Relaxed structures from a DFT study of Se on Si's site next to Sn on Si's site in Si (Fd-3m)

They can include metastable forms, forms that only their symmetry keeps from distorting, and reference structures, such as a clean host or a free molecule. Many lattices were held, and may come from another functional. Learned potentials proposed many of the starting structures, and made any amorphous part.

A supercell with the defect (1 Se, 214 Si and 1 Sn atoms), relaxed in r2SCAN:
216
Lattice="16.3327 0 0 0 0 16.3327 0 -16.3327 0" pbc="T T T"
Si 6.127 -15.651 0.683
Si 11.541 -15.623 0.665
Si 3.42 -12.913 0.69
Si 8.833 -12.921 0.683
Si 14.29 -12.919 0.682
Si 0.682 -10.205 0.684
Si 6.129 -10.204 0.683
Si 11.567 -10.206 0.682
Si 3.413 -7.5 0.683
Si 8.84 -7.493 0.681
Si 14.293 -7.488 0.678
Si 0.71 -4.792 0.665
Si 6.127 -4.766 0.682
Si 11.544 -4.788 0.681
Si 3.414 -2.043 0.682
Si 8.845 -2.039 0.678
Si 0.783 -15.55 0.83
Se 14.168 -2.166 0.805
Si 4.772 -14.288 2.047
Si 10.194 -14.282 2.043
Si 2.045 -11.561 2.047
Si 7.483 -11.561 2.043
Si 12.927 -11.565 2.045
Si 4.773 -8.85 2.043
Si 10.21 -8.844 2.042
Si 15.653 -8.847 2.042
Si 2.051 -6.14 2.043
Si 7.488 -6.123 2.042
Si 12.934 -6.121 2.037
Si 4.768 -3.406 2.045
Si 10.212 -3.399 2.038
Si 7.485 -0.68 2.042
Si 15.651 -14.239 2.086
Si 2.094 -0.681 2.086
Si 15.807 -3.532 2.172
Si 12.802 -0.529 2.168
Si 8.843 -15.652 3.404
Si 3.434 -15.647 3.435
Si 14.306 -15.624 3.43
Si 0.686 -12.899 3.435
Si 6.129 -12.925 3.406
Si 11.569 -12.935 3.402
Si 3.408 -10.205 3.406
Si 8.849 -10.206 3.404
Si 14.29 -10.206 3.405
Si 0.681 -7.49 3.404
Si 6.127 -7.484 3.404
Si 11.571 -7.481 3.401
Si 3.398 -4.763 3.402
Si 8.851 -4.762 3.401
Si 14.291 -4.789 3.428
Si 0.711 -2.026 3.432
Si 6.127 -2.043 3.405
Si 11.544 -2.043 3.427
Si 2.045 -14.288 4.772
Si 7.486 -14.289 4.766
Si 12.929 -14.283 4.778
Si 4.765 -11.568 4.767
Si 10.21 -11.568 4.762
Si 15.649 -11.551 4.783
Si 2.044 -8.847 4.766
Si 7.488 -8.845 4.764
Si 12.93 -8.844 4.763
Si 4.765 -6.123 4.762
Si 10.211 -6.122 4.761
Si 15.658 -6.137 4.776
Si 2.051 -3.404 4.779
Si 7.488 -3.403 4.762
Si 12.934 -3.399 4.759
Si 4.782 -0.684 4.783
Si 10.196 -0.675 4.776
Si 15.66 -0.673 4.772
Si 11.568 -15.652 6.129
Si 0.685 -15.648 6.135
Si 6.131 -15.65 6.134
Si 3.405 -12.928 6.132
Si 8.848 -12.928 6.124
Si 14.289 -12.921 6.139
Si 0.683 -10.202 6.134
Si 6.126 -10.207 6.125
Si 11.568 -10.206 6.123
Si 3.405 -7.485 6.124
Si 8.848 -7.485 6.124
Si 14.291 -7.493 6.132
Si 0.681 -4.765 6.129
Si 6.127 -4.765 6.123
Si 11.571 -4.762 6.12
Si 3.413 -2.044 6.14
Si 8.84 -2.042 6.132
Si 14.294 -2.039 6.127
Si 4.764 -14.29 7.49
Si 10.206 -14.289 7.486
Si 15.653 -14.288 7.49
Si 2.043 -11.569 7.49
Si 7.486 -11.568 7.486
Si 12.929 -11.561 7.488
Si 4.765 -8.847 7.486
Si 10.208 -8.845 7.484
Si 15.654 -8.849 7.488
Si 2.044 -6.127 7.486
Si 7.488 -6.125 7.484
Si 12.93 -6.123 7.483
Si 4.773 -3.404 7.489
Si 10.21 -3.403 7.483
Si 15.653 -3.403 7.486
Si 2.046 -0.68 7.49
Si 7.484 -0.679 7.488
Si 12.93 -0.68 7.486
Si 14.288 -15.651 8.844
Si 8.837 -15.65 8.841
Si 6.123 -12.929 8.848
Si 11.565 -12.925 8.843
Si 3.404 -10.21 8.848
Si 8.846 -10.207 8.846
Si 14.289 -10.204 8.843
Si 0.683 -7.495 8.841
Si 6.126 -7.487 8.846
Si 11.568 -7.484 8.845
Si 3.408 -4.768 8.843
Si 8.849 -4.765 8.844
Si 14.29 -4.766 8.845
Si 0.682 -2.045 8.844
Si 6.129 -2.044 8.843
Si 11.567 -2.043 8.845
Si 3.401 -15.654 8.85
Si 0.679 -12.931 8.85
Si 2.038 -14.295 10.213
Si 7.481 -14.29 10.208
Si 12.925 -14.288 10.2
Si 4.761 -11.572 10.21
Si 10.205 -11.568 10.207
Si 15.652 -11.56 10.199
Si 2.043 -8.852 10.208
Si 7.486 -8.847 10.207
Si 12.929 -8.85 10.2
Si 4.765 -6.128 10.207
Si 10.21 -6.123 10.207
Si 15.649 -6.144 10.19
Si 2.045 -3.408 10.2
Si 7.483 -3.404 10.199
Si 12.926 -3.406 10.204
Si 4.773 -0.681 10.198
Si 10.188 -0.684 10.189
Si 15.651 -0.682 10.2
Si 11.536 -15.647 11.538
Si 0.686 -4.796 11.538
Si 0.672 -15.661 11.572
Si 6.121 -15.654 11.57
Si 3.398 -12.935 11.574
Si 8.84 -12.928 11.567
Si 14.282 -12.913 11.552
Si 0.679 -10.211 11.57
Si 6.123 -10.21 11.568
Si 11.565 -10.204 11.564
Si 3.405 -7.493 11.567
Si 8.847 -7.485 11.567
Si 14.289 -7.5 11.56
Si 6.128 -4.768 11.564
Si 11.569 -4.763 11.574
Si 3.42 -2.051 11.552
Si 8.832 -2.044 11.559
Si 14.29 -2.043 11.558
Si 4.759 -14.294 12.933
Si 10.2 -14.288 12.927
Si 15.645 -14.27 12.909
Si 2.038 -11.574 12.933
Si 7.481 -11.569 12.929
Si 12.925 -11.561 12.927
Si 4.764 -8.852 12.929
Si 15.653 -8.851 12.926
Si 10.206 -8.847 12.928
Si 2.045 -6.133 12.927
Si 7.486 -6.127 12.928
Si 12.928 -6.139 12.921
Si 4.772 -3.408 12.927
Si 10.193 -3.404 12.921
Si 15.652 -3.448 12.878
Si 2.063 -0.688 12.909
Si 7.481 -0.68 12.926
Si 12.885 -0.681 12.878
Si 14.142 -15.55 14.188
Si 0.783 -2.191 14.188
Si 3.399 -15.661 14.299
Si 8.836 -15.648 14.287
Si 0.672 -12.934 14.3
Si 6.121 -12.931 14.292
Si 11.536 -12.899 14.286
Si 3.401 -10.211 14.293
Si 8.837 -10.202 14.288
Si 14.288 -10.205 14.29
Si 0.685 -7.496 14.287
Si 6.131 -7.495 14.289
Si 11.568 -7.49 14.291
Si 3.434 -4.796 14.286
Si 8.843 -4.765 14.291
Si 14.306 -4.791 14.263
Si 6.127 -2.045 14.29
Si 11.54 -2.026 14.262
Si 12.801 -3.529 15.5
Si 10.196 -6.137 15.646
Si 15.66 -6.133 15.645
Si 10.199 -0.673 15.644
Sn 15.728 -0.604 15.575
Si 2.063 -14.27 15.659
Si 7.481 -14.287 15.652
Si 12.885 -14.239 15.653
Si 4.773 -11.56 15.653
Si 10.188 -11.551 15.655
Si 15.652 -11.561 15.653
Si 2.045 -8.851 15.652
Si 7.484 -8.849 15.651
Si 12.93 -8.848 15.651
Si 4.782 -6.144 15.655
Si 2.093 -3.448 15.653
Si 7.485 -3.403 15.651
Si 4.772 -0.682 15.653
